Relaxed crystal structures

Ag2MgP2S6 (C2/c), relaxed in r2SCAN+rVV10:
{"group": "C2/c", "cell": {"a": 6.327, "b": 10.947, "c": 13.342, "beta": 98.8}, "sites": [["Ag", "8f", 0.0412, 0.0821, 0.3651], ["Mg", "4e", 0, 0.4176, 0.25], ["P", "8f", 0.0302, 0.2507, 0.835], ["S", "8f", 0.0648, 0.4169, 0.6198], ["S", "8f", 0.1483, 0.1126, 0.618], ["S", "8f", 0.1508, 0.2768, 0.1226]]}

AgMgPS4 (I-4), relaxed in r2SCAN+rVV10:
{"group": "I-4", "cell": {"a": 5.451, "c": 9.898}, "sites": [["Mg", "2a", 0, 0, 0], ["P", "2c", 0, 0.5, 0.25], ["Ag", "2d", 0, 0.5, 0.75], ["S", "8g", 0.2343, 0.3137, 0.1235]]}

AgMgPS4 (Pna21), relaxed in r2SCAN+rVV10:
{"group": "Pna2_1", "cell": {"a": 12.801, "b": 7.574, "c": 6.179}, "sites": [["P", "4a", 0.0919, 0.256, 0], ["Ag", "4a", 0.073, 0.7712, 0.0049], ["Mg", "4a", 0.3377, 0.002, 0.0025], ["S", "4a", 0.1088, 0.2265, 0.3291], ["S", "4a", 0.9375, 0.2327, 0.9145], ["S", "4a", 0.1622, 0.0457, 0.8477], ["S", "4a", 0.169, 0.4799, 0.9016]]}

AgMgPS4 (Pna21), relaxed in r2SCAN:
{"group": "Pna2_1", "cell": {"a": 12.975, "b": 7.615, "c": 6.224}, "sites": [["P", "4a", 0.0926, 0.2586, 0], ["Ag", "4a", 0.0717, 0.7746, 0.0042], ["Mg", "4a", 0.3388, 0.0067, 0.0024], ["S", "4a", 0.108, 0.2331, 0.3276], ["S", "4a", 0.9406, 0.2324, 0.9128], ["S", "4a", 0.1634, 0.048, 0.8542], ["S", "4a", 0.1671, 0.482, 0.8999]]}

AgMgPS4 (Pna21), relaxed in r2SCAN+rVV10:
{"group": "Pna2_1", "cell": {"a": 13.237, "b": 7.536, "c": 6.043}, "sites": [["P", "4a", 0.3335, 0.1347, 0], ["Ag", "4a", 0.338, 0.6024, -0.0072], ["Mg", "4a", 0.0734, 0.3858, -0.0286], ["S", "4a", 0.3372, 0.1544, 0.3372], ["S", "4a", 0.1861, 0.1219, 0.9061], ["S", "4a", 0.4249, 0.3272, 0.8672], ["S", "4a", 0.4146, 0.91, 0.8998]]}

AgMgPS4 (Pc), relaxed in r2SCAN+rVV10:
{"group": "Pn", "cell": {"a": 6.165, "b": 6.339, "c": 7.581, "beta": 89.24}, "sites": [["P", "2a", 0, 0.1831, 0.256], ["Ag", "2a", 0.0067, 0.1498, 0.7559], ["Mg", "2a", -0.0032, 0.6765, 0.0061], ["S", "2a", 0.3305, 0.2165, 0.2281], ["S", "2a", 0.9157, 0.8709, 0.2793], ["S", "2a", 0.8509, 0.315, 0.0421], ["S", "2a", 0.8974, 0.35, 0.4743]]}

Ag6Mg3P4S16 (Pc), relaxed in r2SCAN+rVV10:
{"group": "Pn", "cell": {"a": 6.207, "b": 26.046, "c": 7.603, "beta": 90.32}, "sites": [["Mg", "2a", 0.0025, 0.0429, 0.002], ["Mg", "2a", 0.4985, 0.2034, 0.9964], ["Mg", "2a", 0.0091, 0.2876, 0.5036], ["P", "2a", 0.4981, 0.0775, 0.7568], ["P", "2a", -0.0011, 0.1673, 0.2426], ["P", "2a", 0.4988, 0.3201, 0.7384], ["P", "2a", 0.0011, 0.4134, 0.2563], ["Ag", "2a", 0.5057, 0.0861, 0.2724], ["Ag", "2a", 0.0043, 0.1582, 0.729], ["Ag", "2a", 0.5008, 0.3275, 0.2482], ["Ag", "2a", 0.0019, 0.4042, 0.7841], ["Ag", "2a", 0.4238, 0.4551, 0.9276], ["Ag", "2a", 0.5244, 0.4722, 0.4531], ["S", "2a", 0.8258, 0.0692, 0.728], ["S", "2a", 0.413, 0.1535, 0.7322], ["S", "2a", 0.3467, 0.0431, 0.546], ["S", "2a", 0.4, 0.0397, 0.9794], ["S", "2a", 0.3274, 0.1751, 0.2686], ["S", "2a", 0.9135, 0.0915, 0.2667], ["S", "2a", 0.8501, 0.2019, 0.4526], ["S", "2a", 0.898, 0.2052, 0.0197], ["S", "2a", 0.8263, 0.3141, 0.7755], ["S", "2a", 0.3969, 0.3936, 0.6883], ["S", "2a", 0.3472, 0.2909, 0.9564], ["S", "2a", 0.4043, 0.276, 0.5264], ["S", "2a", 0.329, 0.4175, 0.2301], ["S", "2a", 0.9079, 0.338, 0.2435], ["S", "2a", 0.8439, 0.449, 0.0488], ["S", "2a", 0.914, 0.4509, 0.4856]]}

AgMgPS4 (Pc), relaxed in r2SCAN+rVV10:
{"group": "Pn", "cell": {"a": 6.176, "b": 6.605, "c": 7.345, "beta": 89.6}, "sites": [["P", "2a", 0, 0.1731, 0.256], ["Mg", "2a", -0.0029, 0.1388, 0.7568], ["Ag", "2a", 1.0106, 0.661, 0.0042], ["S", "2a", 0.3297, 0.1951, 0.2248], ["S", "2a", 0.9007, 0.8786, 0.2779], ["S", "2a", 0.8513, 0.3084, 0.0375], ["S", "2a", 0.9148, 0.3463, 0.4797]]}

MgS (P63mc), relaxed in r2SCAN+rVV10:
{"group": "P6_3mc", "cell": {"a": 4.019, "c": 6.436}, "sites": [["Mg", "2b", "1/3", "2/3", 0], ["S", "2b", "1/3", "2/3", 0.3809]]}
